Relaxed point defects in Al2In2S5Te (P31)

Each is one defect in a periodic cell, named by the atoms that it adds and removes. Nearby atoms may have rearranged, and its site needn't be the most stable one. Unless it was free, the lattice is the bulk crystal's, which may come from another functional.

Be in place of one Al atom (Al17BeIn18S45Te9, charge -1), loosely relaxed in r2SCAN:
90
Lattice="10.509 6.0674 0 0 12.1347 0 0 0 18.053" pbc="T T T"
Al 5.756 6.242 0.034
Al 9.239 12.327 0.029
Al 2.246 12.352 0.069
S 2.423 8.237 2.151
S 9.553 8.209 2.167
S 5.9 14.319 2.159
S 5.558 6.106 2.313
S 9.031 12.183 2.304
S 1.996 12.306 2.32
In 1.106 6.086 2.494
In 8.147 6.182 2.496
In 4.512 12.214 2.526
Te 2.517 3.74 2.561
Te 6.134 9.919 2.581
Te 9.656 15.96 2.574
Be 0.929 1.883 3.035
Al 4.472 7.972 3.016
Al 7.953 14.053 3.011
S 0.885 1.814 5.168
S 1.075 6.21 5.198
S 8.061 6.212 5.204
S 4.582 12.28 5.231
S 4.42 7.912 5.295
S 7.917 13.995 5.291
In 2.29 3.949 5.413
In 5.853 10.091 5.493
In 9.359 16.176 5.474
S 4.813 3.868 5.822
S 1.354 9.941 5.834
S 8.349 9.936 5.836
Al 2.258 7.903 6.034
Al 9.306 7.907 5.994
Al 5.763 13.996 6.043
S 2.122 4.035 8.129
S 9.16 16.172 8.147
S 5.654 10.109 8.164
S 2.485 7.797 8.329
S 9.509 7.797 8.309
S 5.989 13.886 8.336
In 4.613 3.932 8.474
In 1.146 9.99 8.501
In 8.157 9.972 8.5
Te 5.874 6.414 8.591
Te 2.369 12.489 8.597
Te 9.36 12.48 8.599
Al 1.373 5.933 9.017
Al 8.398 5.945 9.02
Al 4.893 12.017 9.034
S 4.579 3.897 11.18
S 8.099 9.947 11.201
S 1.087 9.961 11.196
S 1.452 5.924 11.298
S 8.467 5.925 11.301
S 4.971 11.993 11.313
In 5.859 6.085 11.502
In 9.36 12.148 11.511
In 2.36 12.157 11.509
S 1.216 2.253 11.863
S 4.724 8.319 11.857
S 8.227 14.387 11.861
Al 2.523 4.055 12.054
Al 6.035 10.115 12.06
Al 9.534 16.188 12.06
S 5.948 5.906 14.16
S 2.447 11.974 14.153
S 9.441 11.97 14.166
S 2.515 4.307 14.335
S 6.025 10.36 14.347
S 9.525 16.428 14.346
In 1.279 2.049 14.553
Te 2.014 7.963 14.623
In 4.789 8.116 14.552
Te 5.497 14.02 14.62
In 8.277 14.182 14.552
Te 9.015 7.936 14.665
Al 4.676 4.302 15.057
Al 1.183 10.375 15.065
Al 8.19 10.351 15.071
S 1.393 2.074 17.194
S 4.855 8.112 17.229
S 8.338 14.194 17.228
S 4.647 4.391 17.329
S 1.161 10.477 17.336
S 8.158 10.461 17.34
In 2.315 8.146 17.563
In 9.374 8.144 17.639
In 5.798 14.188 17.566
S 0.936 6.052 17.837
S 7.96 6.032 17.855
S 4.452 12.08 17.861

Be in place of one Al atom (Al17BeIn18S45Te9, charge +1), loosely relaxed in r2SCAN:
90
Lattice="10.509 6.0674 0 0 12.1347 0 0 0 18.053" pbc="T T T"
Al 5.721 6.248 0.014
Al 9.306 12.277 0.016
Al 1.95 12.464 0
S 4.165 12.231 0.237
S 9.886 7.856 2.047
S 2.473 8.315 2.125
S 1.015 12.639 2.133
S 6.08 14.346 2.174
S 5.501 6.04 2.3
S 9.117 12.106 2.305
In 1.199 6.123 2.493
Te 2.667 3.783 2.624
In 8.044 6.005 2.553
Te 6.4 9.699 2.588
In 5.077 12.13 2.595
Te 9.731 15.918 2.6
Al 4.499 7.959 3.006
Al 8.11 13.993 3.046
Be 0.994 2.25 3.315
S 4.604 12.211 5.096
S 8.108 6.236 5.188
S 1.078 6.253 5.182
S 0.936 1.927 5.307
S 4.413 7.908 5.279
S 7.954 13.939 5.313
In 2.365 4.067 5.523
In 9.359 16.154 5.531
In 5.888 9.998 5.565
S 4.884 3.858 5.823
S 1.351 9.976 5.834
S 8.374 9.964 5.859
Al 2.248 7.945 6.045
Al 5.778 13.966 6.007
Al 9.314 7.94 6.056
S 2.184 4.057 8.163
S 5.663 10.076 8.178
S 9.139 16.16 8.159
S 2.496 7.824 8.328
S 9.506 7.797 8.345
S 5.978 13.823 8.292
In 4.681 3.909 8.508
In 1.129 9.983 8.53
Te 5.868 6.421 8.586
In 8.172 9.985 8.55
Te 2.368 12.471 8.569
Te 9.388 12.483 8.62
Al 8.379 5.943 9.025
Al 1.406 5.957 9.043
Al 4.874 11.983 9.038
S 4.63 3.865 11.202
S 1.06 9.945 11.206
S 8.085 9.971 11.219
S 8.453 5.916 11.3
S 1.481 5.958 11.314
S 4.947 11.993 11.31
In 5.864 6.071 11.505
In 2.342 12.14 11.481
In 9.37 12.167 11.518
S 1.236 2.277 11.756
S 4.721 8.299 11.862
S 8.177 14.375 11.889
Al 2.553 4.074 12.014
Al 6.009 10.118 12.058
Al 9.498 16.173 12.062
S 2.393 11.993 14.135
S 5.928 5.865 14.178
S 9.455 11.978 14.175
S 2.504 4.298 14.301
S 5.968 10.37 14.347
S 9.47 16.432 14.349
In 1.22 2.072 14.381
Te 8.938 7.972 14.434
In 4.768 8.087 14.522
Te 1.985 7.974 14.636
In 8.259 14.167 14.558
Te 5.463 13.933 14.74
Al 1.128 10.387 15.036
Al 8.141 10.383 15.004
Al 4.646 4.262 15.058
S 1.24 2.17 17.049
S 4.87 8.13 17.215
In 9.232 8.089 17.239
S 8.366 14.139 17.246
S 4.635 4.382 17.34
S 8.166 10.428 17.298
S 1.088 10.498 17.314
In 2.327 8.163 17.527
In 5.814 14.206 17.597
S 1.01 6.029 17.872
S 7.956 6.052 17.909

Be in place of one Al atom (Al17BeIn18S45Te9, charge +3), loosely relaxed in r2SCAN:
90
Lattice="10.509 6.0674 0 0 12.1347 0 0 0 18.053" pbc="T T T"
Al 5.727 6.253 0.009
Al 9.323 12.284 0.011
Al 1.971 12.468 0
S 4.188 12.222 0.215
S 9.909 7.874 2.06
S 2.485 8.324 2.139
S 1.05 12.665 2.147
S 6.099 14.337 2.162
S 5.506 6.029 2.299
S 9.147 12.123 2.308
In 8.056 6.008 2.526
In 1.221 6.136 2.457
Te 2.713 3.786 2.562
Te 6.436 9.672 2.58
In 5.107 12.105 2.555
Te 9.767 15.931 2.591
Al 4.516 7.949 3.004
Al 8.127 14.008 3.041
Be 1.026 2.269 3.317
S 4.582 12.185 5.052
S 1.107 6.207 5.173
S 8.106 6.225 5.179
S 0.929 1.927 5.305
S 4.422 7.906 5.279
S 7.9 13.981 5.303
In 5.86 10.001 5.594
In 9.328 16.146 5.572
S 4.725 3.85 5.728
In 2.22 4.033 5.745
S 1.325 9.944 5.833
S 8.353 9.976 5.846
Al 5.704 13.971 5.951
Al 2.264 7.923 6.053
Al 9.283 7.945 6.051
S 5.649 10.065 8.187
S 5.941 13.84 8.234
S 9.132 16.137 8.18
S 2.141 4.023 8.297
S 2.512 7.812 8.333
S 9.489 7.801 8.331
Te 5.865 6.376 8.496
Te 2.349 12.456 8.533
In 4.656 3.887 8.564
In 1.122 9.959 8.556
In 8.159 9.992 8.566
Te 9.38 12.497 8.574
Al 8.381 5.935 9.016
Al 4.858 11.986 9.019
Al 1.39 5.985 9.084
S 4.634 3.88 11.216
S 1.069 9.95 11.211
S 8.101 9.974 11.212
S 8.45 5.924 11.287
S 1.471 5.983 11.346
S 4.945 12.001 11.287
In 5.888 6.06 11.535
In 2.355 12.136 11.502
In 9.378 12.157 11.546
S 1.246 2.27 11.742
S 4.747 8.282 11.81
S 8.191 14.363 11.87
Al 2.543 4.082 12.024
Al 6.015 10.119 12.035
Al 9.498 16.173 12.06
S 2.407 12.001 14.146
S 5.934 5.866 14.187
S 9.462 11.977 14.191
S 2.501 4.3 14.305
S 5.966 10.368 14.321
S 9.47 16.44 14.341
In 1.225 2.075 14.387
Te 8.942 7.972 14.45
In 4.769 8.091 14.504
Te 1.986 7.978 14.644
In 8.272 14.172 14.563
Te 5.475 13.932 14.742
Al 1.127 10.401 15.042
Al 8.135 10.388 15.015
Al 4.644 4.261 15.061
S 1.26 2.188 17.063
S 4.875 8.143 17.209
S 8.398 14.162 17.249
S 4.649 4.377 17.344
In 9.246 8.114 17.261
S 8.163 10.442 17.308
S 1.089 10.505 17.32
In 2.339 8.182 17.544
In 5.839 14.204 17.596
S 1.036 6.022 17.862
S 7.966 6.072 17.916

Be in place of one Al atom (Al17BeIn18S45Te9, atomic moments summing to 0.6 μB), loosely relaxed in r2SCAN:
90
Lattice="10.509 6.0674 0 0 12.1347 0 0 0 18.053" pbc="T T T"
Al 5.759 6.256 0.034
Al 9.232 12.335 0.015
Al 2.235 12.36 0.06
S 2.422 8.251 2.137
S 5.907 14.306 2.128
S 9.561 8.254 2.195
S 5.547 6.091 2.315
S 9.057 12.196 2.301
S 2.007 12.297 2.318
Te 2.537 3.722 2.352
In 1.119 6.105 2.418
In 8.151 6.194 2.493
In 4.535 12.189 2.493
Te 6.152 9.898 2.579
Te 9.664 15.974 2.585
Be 0.931 1.848 3.05
Al 4.475 7.963 3.006
Al 7.954 14.068 2.997
S 1.147 6.112 5.143
S 0.903 1.816 5.181
S 8.078 6.223 5.189
S 4.542 12.242 5.195
S 4.44 7.894 5.283
S 7.842 14.026 5.272
In 5.86 10.087 5.485
In 9.351 16.164 5.48
S 4.633 3.835 5.713
In 2.138 3.891 5.755
S 1.35 9.862 5.83
S 8.368 9.962 5.836
Al 2.294 7.848 6.037
Al 9.281 7.928 6.003
Al 5.676 13.988 5.989
S 5.656 10.111 8.146
S 9.17 16.163 8.136
S 2.098 3.987 8.316
S 2.509 7.756 8.33
S 9.494 7.797 8.303
S 5.955 13.897 8.279
In 4.622 3.918 8.533
Te 5.875 6.384 8.541
In 1.159 9.954 8.498
In 8.153 9.985 8.507
Te 2.357 12.462 8.582
Te 9.359 12.493 8.594
Al 8.4 5.93 9.009
Al 4.878 12.015 9.016
Al 1.353 5.957 9.085
S 4.586 3.909 11.205
S 1.09 9.961 11.194
S 8.1 9.956 11.198
S 8.464 5.929 11.286
S 1.445 5.958 11.349
S 4.964 12.002 11.292
In 5.868 6.098 11.498
In 2.353 12.166 11.513
In 9.348 12.155 11.531
S 4.722 8.32 11.829
S 1.218 2.269 11.859
S 8.216 14.39 11.852
Al 6.029 10.121 12.042
Al 9.53 16.188 12.049
Al 2.519 4.072 12.067
S 5.955 5.916 14.155
S 2.44 11.999 14.168
S 9.438 11.975 14.178
S 2.522 4.325 14.347
S 6.022 10.36 14.328
S 9.513 16.44 14.332
In 4.785 8.118 14.534
In 8.277 14.19 14.545
In 1.287 2.082 14.551
Te 2.009 7.988 14.619
Te 5.503 14.02 14.61
Te 9.032 7.94 14.697
Al 4.69 4.306 15.049
Al 1.165 10.399 15.062
Al 8.181 10.356 15.069
S 1.402 2.126 17.245
S 4.858 8.119 17.218
S 8.347 14.209 17.223
S 4.673 4.398 17.321
S 1.135 10.5 17.335
S 8.137 10.475 17.345
In 2.322 8.174 17.535
In 5.804 14.182 17.542
In 9.374 8.188 17.661
S 0.939 6.055 17.812
S 4.44 12.078 17.849
S 7.975 6.074 17.885

Be in place of one Al atom (Al17BeIn18S45Te9, charge +2, atomic moments summing to 0.6 μB), loosely relaxed in r2SCAN:
90
Lattice="10.509 6.0674 0 0 12.1347 0 0 0 18.053" pbc="T T T"
Al 5.734 6.252 0.009
Al 9.321 12.281 0.011
S 4.163 12.22 0.22
S 9.914 7.897 2.081
S 2.5 8.327 2.124
S 6.104 14.322 2.135
S 1.051 12.648 2.155
S 5.505 6.016 2.296
S 9.159 12.105 2.312
Te 2.723 3.773 2.414
In 8.059 6.008 2.545
In 1.225 6.162 2.457
In 5.08 12.101 2.544
Te 6.424 9.688 2.598
Te 9.745 15.931 2.612
Al 4.532 7.948 2.999
Al 8.123 13.997 3.034
Be 1.065 2.257 3.32
S 4.551 12.172 5.031
S 1.154 6.162 5.161
S 8.132 6.239 5.168
S 0.961 1.941 5.315
S 4.445 7.896 5.269
S 7.852 13.989 5.286
In 5.904 10.002 5.548
In 9.364 16.142 5.536
S 4.632 3.826 5.629
S 1.363 9.909 5.833
In 2.172 4.018 5.927
S 8.398 9.995 5.854
Al 5.65 13.976 5.916
Al 9.293 7.96 6.046
Al 2.295 7.899 6.057
S 9.155 16.142 8.149
S 5.669 10.087 8.151
S 5.918 13.844 8.201
S 2.522 7.788 8.342
S 9.482 7.787 8.325
S 2.148 4.004 8.422
Te 5.858 6.37 8.522
In 1.147 9.96 8.53
Te 2.35 12.466 8.548
In 4.677 3.879 8.623
In 8.177 9.998 8.562
Te 9.388 12.513 8.615
Al 8.379 5.916 9.011
Al 4.854 11.983 9.012
Al 1.383 5.997 9.137
S 1.064 9.951 11.206
S 8.086 9.968 11.219
S 4.628 3.867 11.262
S 8.456 5.929 11.284
S 4.95 12.002 11.283
S 1.469 5.996 11.392
In 5.879 6.079 11.502
In 2.344 12.151 11.478
In 9.35 12.176 11.538
S 1.23 2.285 11.769
S 4.723 8.293 11.836
S 8.172 14.389 11.885
Al 2.533 4.088 12.05
Al 6.003 10.12 12.042
Al 9.499 16.184 12.058
S 2.398 12.007 14.136
S 5.932 5.87 14.172
S 9.446 11.981 14.179
S 2.498 4.304 14.33
S 5.959 10.37 14.331
S 9.477 16.453 14.342
In 1.215 2.079 14.39
Te 8.927 7.979 14.423
In 4.765 8.087 14.507
Te 1.98 7.986 14.645
In 8.275 14.187 14.554
Te 5.485 13.941 14.75
Al 1.13 10.405 15.042
Al 8.127 10.39 15.005
Al 4.65 4.267 15.052
S 1.256 2.188 17.079
S 4.889 8.135 17.207
In 9.239 8.118 17.24
S 8.41 14.154 17.235
S 4.663 4.379 17.336
S 8.157 10.446 17.303
S 1.079 10.495 17.322
In 2.354 8.17 17.51
In 5.851 14.2 17.581
S 1.039 6.007 17.879
S 7.977 6.078 17.934
Al 1.948 12.454 18.047
